Relaxed point defects in CdZn2Se3 (Cc)

Each is one defect in a periodic cell, named by the atoms that it adds and removes. Nearby atoms may have rearranged, and its site needn't be the most stable one. Unless it was free, the lattice is the bulk crystal's, which may come from another functional.

K in place of one Cd atom (Cd7KSe24Zn16, charge +1), relaxed in r2SCAN+rVV10:
48
Lattice="-5.8611 6.1578 6.666 -5.8611 -6.1578 6.666 8.3063 6.1578 6.6788" pbc="T T T"
Cd -1.298 -1.421 3.34
Se -4.486 -2.76 5.682
Se -4.846 1.241 5.758
Se -1.077 -1.134 5.907
Se -1.172 3.233 5.885
Se 2.373 4.98 5.915
Cd -2.397 0.997 6.605
Zn 1.212 3.015 6.631
Zn 4.693 5.163 6.576
Se -4.84 5.494 6.685
Zn -5.875 3.222 6.803
Zn -2.381 5.154 6.898
K -6.566 -3.821 7.509
Se -5.271 6.298 8.927
Se 4.654 5.205 9.038
Se -2.198 -3.323 9.095
Se -5.874 -1.081 9.066
Se 1.42 2.786 9.059
Se -2.286 1.076 9.204
Se -5.732 2.715 9.183
Se 1.334 7.303 9.248
Se -2.048 4.923 9.267
Cd -3.383 -1.165 9.983
Zn 0.008 1.021 9.974
Zn -3.445 3.058 10.006
Zn 3.665 3.163 9.982
Cd 0.444 4.982 10.041
Zn -3.145 6.938 9.992
Zn 3.617 7.192 10.024
Zn 0.068 9.215 10.02
Zn -6.975 0.86 10.053
Zn -7.385 -2.458 10.282
Se -0.121 0.959 12.355
Se -3.495 3.213 12.448
Se -3.565 7.167 12.386
Se -7.181 0.931 12.478
Se 0.176 9.43 12.461
Se 0.156 4.983 12.653
Zn -1.207 2.964 13.105
Zn 2.55 5.288 13.192
Cd -4.692 1.031 13.299
Zn -8.161 3.029 13.291
Zn -4.646 5.178 13.284
Cd -1.04 7.257 13.26
Se -4.834 5.114 15.749
Se -1.043 2.973 15.774
Se -0.957 7.325 15.928
Cd -2.335 5.196 16.216

K in place of one Cd atom (Cd15KSe48Zn32, charge -1), relaxed in r2SCAN+rVV10:
96
Lattice="4.6385 0 -13.3384 -14.1674 0 -0.0128 -7.0837 12.3156 -0.0064" pbc="T T T"
Zn -5.903 3.043 -13.3
Zn -2.413 5.198 -13.314
Zn -9.61 9.23 -13.335
Zn -6.069 11.224 -13.345
Zn -13.133 11.266 -13.33
Se 1.214 2.923 -10.882
Se -9.64 5.142 -10.902
Se -2.525 5.163 -10.868
Se -9.451 9.098 -10.881
Se -2.363 9.081 -10.872
Se -13.177 11.314 -10.873
Se -6.1 11.291 -10.889
Se -5.885 2.918 -10.847
Se -2.377 1.169 -10.728
Se -13.019 7.313 -10.733
Se -5.938 7.3 -10.736
Se -9.469 1.134 -10.592
Zn -7.177 1.009 -9.962
Zn -0.052 1.02 -10.013
Zn -10.657 3.102 -9.957
Zn -3.593 3.152 -9.992
Cd -7.159 5.071 -10.023
Cd -0.038 5.068 -10.015
Zn -10.693 7.173 -10.029
Zn -3.618 7.177 -10.001
Zn -14.245 9.303 -9.999
Zn -7.16 9.278 -10.002
Cd -3.609 11.243 -10.01
Cd -10.688 11.262 -10.036
Se -0.149 1.013 -7.553
Se -10.782 7.204 -7.586
Se -7.255 1.007 -7.512
Se -3.491 3.243 -7.54
Se -10.606 3.255 -7.505
Se -3.713 7.16 -7.549
Se -14.151 9.391 -7.539
Se -7.058 9.369 -7.542
Se -14.177 5.008 -7.406
Se -7.09 4.997 -7.394
Se -17.722 11.143 -7.385
Se -10.611 11.17 -7.416
Cd -4.757 1.081 -6.75
Cd -11.829 1.067 -6.68
Zn -4.773 5.138 -6.665
Zn -11.849 5.193 -6.708
Cd -15.399 7.229 -6.695
Cd -8.314 7.219 -6.674
Zn -11.855 9.209 -6.676
Zn -8.291 11.3 -6.675
Zn -8.312 3.029 -6.636
Zn -1.209 3.022 -6.631
Zn -4.77 9.17 -6.643
Zn -15.41 11.303 -6.647
Se -11.95 5.222 -4.295
Se -8.257 2.945 -4.184
Se -1.125 2.919 -4.177
Se -4.869 5.149 -4.22
Se -11.764 9.126 -4.223
Se -4.692 9.092 -4.202
Se -15.514 11.311 -4.202
Se -8.405 11.324 -4.229
Se -11.809 1.143 -4.05
Se -4.762 1.179 -4.15
Se -15.355 7.312 -4.072
Se -8.259 7.319 -4.054
Zn -2.463 1.007 -3.357
Zn -12.964 3.179 -3.373
Cd -13.015 11.28 -3.351
Zn -9.495 1.017 -3.3
Zn -5.956 3.136 -3.336
Cd -9.509 5.104 -3.316
Cd -2.386 5.077 -3.334
Zn -13.029 7.206 -3.35
Zn -5.934 7.175 -3.338
Zn -16.575 9.287 -3.328
Zn -9.468 9.319 -3.326
Cd -5.938 11.227 -3.267
Se -12.584 3.704 -1.053
Se -2.875 0.938 -0.995
Se -9.586 0.985 -0.856
Se -5.884 3.271 -0.882
Se -5.986 7.171 -0.892
Se -13.149 7.28 -0.906
Se -16.507 9.366 -0.88
Se -9.371 9.365 -0.87
Se -16.464 4.945 -0.721
Se -9.329 5.047 -0.696
Se -20.039 11.135 -0.701
Se -13.034 11.163 -0.728
K -14.276 1.466 -0.205
Cd -7.089 1.105 -0.018
Zn -3.613 2.98 -0.009
Zn -14.132 5.216 -0.024
Cd -17.681 7.181 -0.018
Cd -10.662 7.218 -0.036
Zn -7.048 9.186 -0.007
